Relaxed structures: P4/nmm SrHCl(001) on Pm-3m BaSnO3(100)

5 cells of SrHCl(001) on 5 of BaSnO3(100), with [1-20] along [012]; the film is strained by +0.9% and +0.9% in the plane and −0.9% along its normal. The learned potential PET-MAD placed the film on the substrate, for up to three pairs of terminations. DFT then relaxed up to 6 Å on each side of the interface, with the rest of the substrate held and the rest of the film rigid, and the same atoms of each slab alone.

The interface (25 Ba, 30 Cl, 30 H, 75 O, 25 Sn and 30 Sr atoms), relaxed in r2SCAN+rVV10:
215
Lattice="4.1233 8.2465 0 -8.2465 4.1233 0 0 0 53.76" pbc="T T F"
O -2.065 2.06 7.091
O -6.188 6.183 7.091
O -2.065 6.183 7.091
O 2.059 6.183 7.091
O -2.065 10.307 7.091
Ba -8.245 4.122 7.215
Ba -4.122 4.122 7.215
Ba 0.001 4.122 7.215
Ba -4.122 8.245 7.215
Ba 0.001 8.245 7.215
Sn -2.063 2.059 9.13
Sn -6.186 6.183 9.13
Sn -2.063 6.183 9.13
Sn 2.061 6.183 9.13
Sn -2.063 10.306 9.13
O 0 2.06 9.151
O -6.184 4.122 9.152
O -2.061 4.122 9.152
O -4.123 6.183 9.151
O 0 6.183 9.151
O -6.184 8.245 9.152
O -2.061 8.245 9.152
O 2.062 8.245 9.152
O -4.123 10.307 9.151
O 0 10.307 9.151
O -2.063 2.062 11.201
Ba -4.126 4.12 11.23
Ba -0.003 4.12 11.23
O -6.186 6.185 11.201
O -2.063 6.185 11.201
O 2.061 6.185 11.201
Ba -4.126 8.244 11.23
Ba -0.002 8.244 11.23
Ba 4.121 8.244 11.23
O -2.063 10.309 11.201
O -4.123 2.062 13.264
Sn -2.062 2.062 13.264
O 0 2.062 13.264
O -6.185 4.123 13.264
O -2.062 4.123 13.264
O 2.062 4.123 13.264
Sn -6.185 6.185 13.264
O -4.123 6.185 13.264
Sn -2.062 6.185 13.264
O 0 6.185 13.264
Sn 2.062 6.185 13.264
O -2.062 8.247 13.264
O 2.062 8.246 13.264
O -4.123 10.308 13.264
Sn -2.062 10.308 13.264
Ba 0 0 15.326
O -2.062 2.062 15.326
Ba -4.123 4.123 15.326
Ba 0 4.123 15.326
O -6.185 6.185 15.326
O -2.062 6.185 15.326
O 2.062 6.185 15.326
Ba -4.123 8.246 15.326
Ba 0 8.246 15.326
O -2.062 10.308 15.326
O -4.123 2.062 17.387
Sn -2.062 2.062 17.387
O 0 2.062 17.387
O -6.185 4.123 17.387
O -2.062 4.123 17.387
O 2.062 4.123 17.387
Sn -6.185 6.185 17.387
O -4.123 6.185 17.387
Sn -2.062 6.185 17.387
O 0 6.185 17.387
Sn 2.062 6.185 17.387
O -2.062 8.247 17.387
O 2.062 8.246 17.387
O -4.123 10.308 17.387
Sn -2.062 10.308 17.387
Ba 0 0 19.449
O -2.062 2.062 19.449
Ba -4.123 4.123 19.449
Ba 0 4.123 19.449
O -6.185 6.185 19.449
O -2.062 6.185 19.449
O 2.062 6.185 19.449
Ba -4.123 8.246 19.449
Ba 0 8.246 19.449
O -2.062 10.308 19.449
O -4.107 2.056 21.497
Sn -2.057 2.071 21.512
O -0.005 2.071 21.496
O -6.178 4.135 21.493
O -2.054 4.127 21.495
O 2.054 4.118 21.495
Sn -6.192 6.187 21.509
O -4.121 6.182 21.55
Sn -2.052 6.179 21.513
O 0.004 6.176 21.491
Sn 2.058 6.178 21.509
O -2.066 8.23 21.501
O 2.062 8.249 21.548
O -4.136 10.313 21.5
Sn -2.061 10.307 21.472
O -2.045 10.307 23.454
Ba -0.021 0.016 23.588
O -1.98 2.164 23.606
Ba -4.107 4.14 23.595
Ba 0.009 4.12 23.637
O -1.962 6.089 23.606
O 1.967 6.104 23.586
O -6.277 6.254 23.588
Ba -4.139 8.221 23.591
Ba 0.02 8.234 23.596
O -4.147 2.076 25.431
O -6.201 4.099 25.404
O -2.052 8.268 25.415
O -4.103 10.294 25.384
Sn -2.064 10.307 25.422
O -4.122 6.187 25.525
O 2.067 8.244 25.523
Sn -2.086 2.065 25.641
Sn -6.188 6.153 25.62
Sn -2.053 6.209 25.64
Sn 2.091 6.179 25.616
O -6.116 8.226 25.798
O -0.013 1.966 25.887
O -2.146 4.141 25.946
O 0.026 6.267 25.898
Cl -3.089 1.612 28.219
Cl -5.724 5.035 28.227
Cl 3.229 6.514 28.222
Cl -2.396 7.23 28.222
Cl 0.096 4.064 28.433
Sr -2.766 4.445 29.137
Sr -0.308 1.217 29.157
Sr 0.453 6.907 29.164
Sr -5.324 7.8 29.219
Sr -1.984 10.255 29.295
H -4.463 3.242 30.541
H -0.748 8.608 30.541
H -3.226 11.89 30.547
H -1.595 2.806 30.61
H 1.742 5.33 30.631
H -1.187 5.734 30.611
H -4.039 6.12 30.582
H -6.917 6.513 30.63
H 2.133 8.19 30.573
H -3.619 9.015 30.555
Sr 0.07 4.063 31.917
Sr -5.685 4.905 31.974
Sr -2.403 7.34 31.979
Sr 0.924 9.83 31.971
Sr -4.892 10.677 31.977
Cl -0.335 1.177 32.983
Cl -2.809 4.476 32.983
Cl 0.49 6.95 32.983
Cl -5.283 7.774 32.983
Cl -1.984 10.248 32.983
Cl 0.078 4.063 35.02
Cl -5.695 4.888 35.02
Cl -2.396 7.362 35.02
Cl 0.902 9.836 35.02
Cl -4.87 10.661 35.02
Sr -0.335 1.177 36.045
Sr -2.809 4.476 36.045
Sr 0.49 6.95 36.045
Sr -5.283 7.774 36.045
Sr -1.984 10.248 36.045
H -1.572 2.826 37.44
H -4.458 3.239 37.44
H 1.727 5.3 37.44
H -1.159 5.713 37.44
H -4.046 6.125 37.44
H -6.932 6.537 37.44
H 2.139 8.187 37.44
H -0.747 8.599 37.44
H -3.633 9.011 37.44
H -3.221 11.898 37.44
Sr 0.078 4.063 38.835
Sr -5.695 4.888 38.835
Sr -2.396 7.362 38.835
Sr 0.902 9.836 38.835
Sr -4.87 10.661 38.835
Cl -0.335 1.177 39.86
Cl -2.809 4.476 39.86
Cl 0.49 6.95 39.86
Cl -5.283 7.774 39.86
Cl -1.984 10.248 39.86
Cl 0.078 4.063 41.897
Cl -5.695 4.888 41.897
Cl -2.396 7.362 41.897
Cl 0.902 9.836 41.897
Cl -4.87 10.661 41.897
Sr -0.344 1.178 42.935
Sr -2.818 4.476 42.935
Sr 0.481 6.95 42.935
Sr -5.292 7.775 42.935
Sr -1.993 10.249 42.935
H -1.578 2.826 44.314
H -4.467 3.239 44.314
H 1.72 5.3 44.314
H -1.168 5.713 44.314
H -4.052 6.125 44.314
H -6.941 6.538 44.314
H 2.131 8.187 44.314
H -0.754 8.599 44.314
H -3.642 9.012 44.314
H -3.228 11.897 44.314
Sr 0.073 4.064 45.7
Sr -5.7 4.888 45.7
Sr -2.401 7.362 45.7
Sr 0.897 9.836 45.7
Sr -4.875 10.661 45.7
Cl -0.339 1.179 46.799
Cl -2.813 4.478 46.799
Cl 0.486 6.952 46.799
Cl -5.287 7.777 46.799
Cl -1.988 10.251 46.799

The strained slab of P4/nmm SrHCl(001) alone (30 Cl, 30 H and 30 Sr atoms), relaxed in r2SCAN+rVV10:
90
Lattice="4.1233 8.2465 0 -8.2465 4.1233 0 0 0 32" pbc="T T F"
Cl 0.089 4.053 6.664
Cl -5.683 4.876 6.664
Cl -2.385 7.351 6.664
Cl 0.916 9.824 6.664
Cl -4.858 10.648 6.665
Sr -0.324 1.166 7.749
Sr -2.797 4.464 7.75
Sr 0.501 6.938 7.749
Sr -5.271 7.763 7.749
Sr -1.973 10.237 7.749
H -1.56 2.815 9.132
H -4.446 3.226 9.132
H 1.738 5.288 9.132
H -1.148 5.701 9.132
H -4.034 6.113 9.132
H -6.92 6.526 9.132
H 2.151 8.174 9.132
H -0.736 8.587 9.132
H -3.622 8.999 9.132
H -3.21 11.886 9.132
Sr 0.09 4.051 10.517
Sr -5.683 4.876 10.517
Sr -2.385 7.35 10.517
Sr 0.914 9.823 10.516
Sr -4.858 10.648 10.516
Cl -0.323 1.164 11.542
Cl -2.797 4.462 11.542
Cl 0.501 6.936 11.542
Cl -5.271 7.761 11.542
Cl -1.973 10.235 11.542
Cl 0.089 4.05 13.579
Cl -5.684 4.875 13.579
Cl -2.385 7.349 13.579
Cl 0.914 9.822 13.579
Cl -4.859 10.647 13.579
Sr -0.323 1.164 14.604
Sr -2.797 4.462 14.604
Sr 0.501 6.936 14.604
Sr -5.271 7.761 14.604
Sr -1.973 10.235 14.604
H -1.56 2.813 15.999
H -4.447 3.225 15.999
H 1.738 5.287 15.999
H -1.148 5.699 15.999
H -4.034 6.112 15.999
H -6.921 6.524 15.999
H 2.151 8.173 15.999
H -0.736 8.586 15.999
H -3.622 8.998 15.999
H -3.21 11.884 15.999
Sr 0.089 4.05 17.394
Sr -5.684 4.875 17.394
Sr -2.385 7.349 17.394
Sr 0.914 9.822 17.394
Sr -4.859 10.647 17.394
Cl -0.323 1.164 18.419
Cl -2.797 4.462 18.419
Cl 0.501 6.936 18.419
Cl -5.271 7.761 18.419
Cl -1.973 10.235 18.419
Cl 0.089 4.05 20.456
Cl -5.684 4.875 20.456
Cl -2.385 7.349 20.456
Cl 0.914 9.822 20.456
Cl -4.859 10.647 20.456
Sr -0.332 1.164 21.494
Sr -2.806 4.463 21.494
Sr 0.492 6.937 21.494
Sr -5.28 7.761 21.494
Sr -1.982 10.235 21.494
H -1.567 2.813 22.872
H -4.455 3.226 22.872
H 1.732 5.287 22.872
H -1.157 5.7 22.872
H -4.041 6.111 22.872
H -6.929 6.524 22.872
H 2.142 8.174 22.872
H -0.742 8.585 22.872
H -3.631 8.998 22.872
H -3.216 11.884 22.872
Sr 0.084 4.05 24.258
Sr -5.688 4.875 24.258
Sr -2.39 7.349 24.258
Sr 0.909 9.823 24.258
Sr -4.864 10.647 24.258
Cl -0.328 1.166 25.357
Cl -2.802 4.465 25.357
Cl 0.497 6.939 25.357
Cl -5.276 7.763 25.357
Cl -1.977 10.237 25.357

The interface (25 Ba, 30 Cl, 30 H, 75 O, 25 Sn and 30 Sr atoms), relaxed in r2SCAN+rVV10:
215
Lattice="4.1233 8.2465 0 -8.2465 4.1233 0 0 0 53.76" pbc="T T F"
Sn -2.063 2.06 6.77
O -0.001 2.059 6.751
O -6.182 4.122 6.751
O -2.059 4.122 6.751
Sn -6.187 6.184 6.77
O -4.124 6.182 6.751
Sn -2.063 6.184 6.77
O -0.001 6.182 6.751
Sn 2.06 6.184 6.77
O -6.182 8.245 6.751
O -2.059 8.245 6.751
O 2.064 8.245 6.751
O -4.124 10.306 6.751
Sn -2.063 10.307 6.77
O -0.001 10.306 6.751
Ba -4.125 4.12 8.742
Ba -0.002 4.12 8.742
Ba -4.125 8.243 8.742
Ba -0.002 8.243 8.742
Ba 4.122 8.243 8.742
O -2.062 2.061 8.796
O -6.185 6.184 8.796
O -2.062 6.184 8.796
O 2.062 6.184 8.796
O -2.062 10.307 8.796
O -4.123 2.061 10.852
Sn -2.061 2.06 10.858
O 0.001 2.061 10.852
O -6.183 4.122 10.853
O -2.059 4.122 10.853
Sn -6.184 6.183 10.858
O -4.123 6.184 10.852
Sn -2.061 6.183 10.858
O 0.001 6.184 10.852
Sn 2.062 6.183 10.858
O -6.183 8.245 10.853
O -2.059 8.245 10.853
O 2.064 8.245 10.853
O -4.122 10.308 10.852
Sn -2.061 10.306 10.858
Ba 0 0 12.913
O -2.062 2.062 12.913
Ba -4.123 4.123 12.913
Ba 0 4.123 12.913
O -6.185 6.185 12.913
O -2.062 6.185 12.913
O 2.062 6.185 12.913
Ba -4.123 8.246 12.913
Ba 0 8.246 12.913
O -2.062 10.308 12.913
O -4.123 2.062 14.974
Sn -2.062 2.062 14.974
O 0 2.062 14.974
O -6.185 4.123 14.974
O -2.062 4.123 14.974
O 2.062 4.123 14.974
Sn -6.185 6.185 14.974
O -4.123 6.185 14.974
Sn -2.062 6.185 14.974
O 0 6.185 14.974
Sn 2.062 6.185 14.974
O -2.062 8.247 14.974
O 2.062 8.246 14.974
O -4.123 10.308 14.974
Sn -2.062 10.308 14.974
Ba 0 0 17.036
O -2.062 2.062 17.036
Ba -4.123 4.123 17.036
Ba 0 4.123 17.036
O -6.185 6.185 17.036
O -2.062 6.185 17.036
O 2.062 6.185 17.036
Ba -4.123 8.246 17.036
Ba 0 8.246 17.036
O -2.062 10.308 17.036
O -4.123 2.062 19.098
Sn -2.062 2.062 19.098
O 0 2.062 19.098
O -6.185 4.123 19.098
O -2.062 4.123 19.098
O 2.062 4.123 19.098
Sn -6.185 6.185 19.098
O -4.123 6.185 19.098
Sn -2.062 6.185 19.098
O 0 6.185 19.098
Sn 2.062 6.185 19.098
O -2.062 8.247 19.098
O 2.062 8.246 19.098
O -4.123 10.308 19.098
Sn -2.062 10.308 19.098
Ba 0 0 21.135
Ba -4.123 4.123 21.136
Ba -0.002 4.123 21.13
Ba -4.122 8.247 21.133
Ba -0.002 8.248 21.136
O -2.074 2.059 21.162
O -6.181 6.17 21.154
O -2.066 6.188 21.158
O 2.065 6.199 21.152
O -2.054 10.31 21.166
O 0.003 2.048 23.188
Sn -2.054 2.058 23.241
O -6.172 4.126 23.228
O -2.071 4.115 23.208
Sn -6.183 6.194 23.226
O -4.119 6.182 23.199
Sn -2.063 6.183 23.236
O -0.008 6.191 23.183
Sn 2.056 6.182 23.224
O -6.182 8.25 23.153
O 2.05 8.246 23.213
O -2.062 8.254 23.225
O -4.125 10.324 23.207
Sn -2.069 10.313 23.248
O -0.002 10.307 23.25
Ba -4.142 4.117 25.138
Ba -0.005 4.133 25.115
Ba -4.117 8.236 25.129
Ba 4.12 8.241 25.144
Ba 0.01 8.264 25.136
O -2.023 2.04 25.288
O -6.171 6.233 25.256
O -2.061 6.172 25.274
O 2.033 6.158 25.253
O -2.089 10.327 25.305
Cl -6.361 5.158 28.347
Cl -3.111 7.693 28.345
Cl 0.216 10.147 28.305
Cl -0.575 4.398 28.374
Cl 2.73 6.922 28.353
Sr -2.646 10.572 29.333
Sr -1.02 1.505 29.368
Sr -3.485 4.806 29.43
Sr -0.181 7.276 29.43
Sr -5.954 8.097 29.399
H 0.641 2.739 30.776
H -2.246 3.152 30.779
H -5.124 3.552 30.783
H 1.058 5.628 30.785
H -1.835 6.043 30.789
H -4.722 6.452 30.787
H 1.459 8.524 30.785
H -1.425 8.923 30.777
H -4.307 9.339 30.775
H -3.891 12.227 30.782
Sr -6.376 5.205 32.148
Sr 2.716 6.87 32.147
Sr -0.592 4.383 32.167
Sr -3.076 7.7 32.165
Sr 0.224 10.162 32.164
Cl -1.009 1.504 33.187
Cl -3.483 4.802 33.187
Cl -0.184 7.276 33.187
Cl -5.957 8.101 33.187
Cl -2.658 10.575 33.187
Cl -0.596 4.39 35.224
Cl -6.369 5.215 35.224
Cl 2.702 6.864 35.224
Cl -3.07 7.689 35.224
Cl 0.228 10.163 35.224
Sr -1.009 1.504 36.248
Sr -3.483 4.802 36.248
Sr -0.184 7.276 36.248
Sr -5.957 8.101 36.248
Sr -2.658 10.575 36.248
H 0.641 2.741 37.644
H -2.246 3.153 37.644
H -5.132 3.566 37.644
H 1.053 5.627 37.644
H -1.833 6.039 37.644
H -4.72 6.452 37.644
H 1.465 8.513 37.644
H -1.421 8.926 37.644
H -4.307 9.338 37.644
H -3.895 12.224 37.644
Sr -0.596 4.39 39.039
Sr -6.369 5.215 39.039
Sr 2.702 6.864 39.039
Sr -3.07 7.689 39.039
Sr 0.228 10.163 39.039
Cl -1.009 1.504 40.063
Cl -3.483 4.802 40.063
Cl -0.184 7.276 40.063
Cl -5.957 8.101 40.063
Cl -2.658 10.575 40.063
Cl -0.596 4.39 42.1
Cl -6.369 5.215 42.1
Cl 2.702 6.864 42.1
Cl -3.07 7.689 42.1
Cl 0.228 10.163 42.1
Sr -1.018 1.504 43.139
Sr -3.491 4.803 43.139
Sr -0.193 7.277 43.139
Sr -5.965 8.102 43.139
Sr -2.667 10.576 43.139
H 0.632 2.741 44.517
H -2.252 3.153 44.517
H -5.141 3.566 44.517
H 1.046 5.627 44.517
H -1.842 6.04 44.517
H -4.726 6.451 44.517
H 1.457 8.514 44.517
H -1.427 8.925 44.517
H -4.316 9.339 44.517
H -3.902 12.224 44.517
Sr -0.601 4.39 45.903
Sr -6.374 5.215 45.903
Sr 2.697 6.864 45.903
Sr -3.075 7.689 45.903
Sr 0.224 10.163 45.903
Cl -1.013 1.506 47.002
Cl -3.487 4.805 47.002
Cl -0.188 7.279 47.002
Cl -5.961 8.103 47.002
Cl -2.662 10.577 47.002
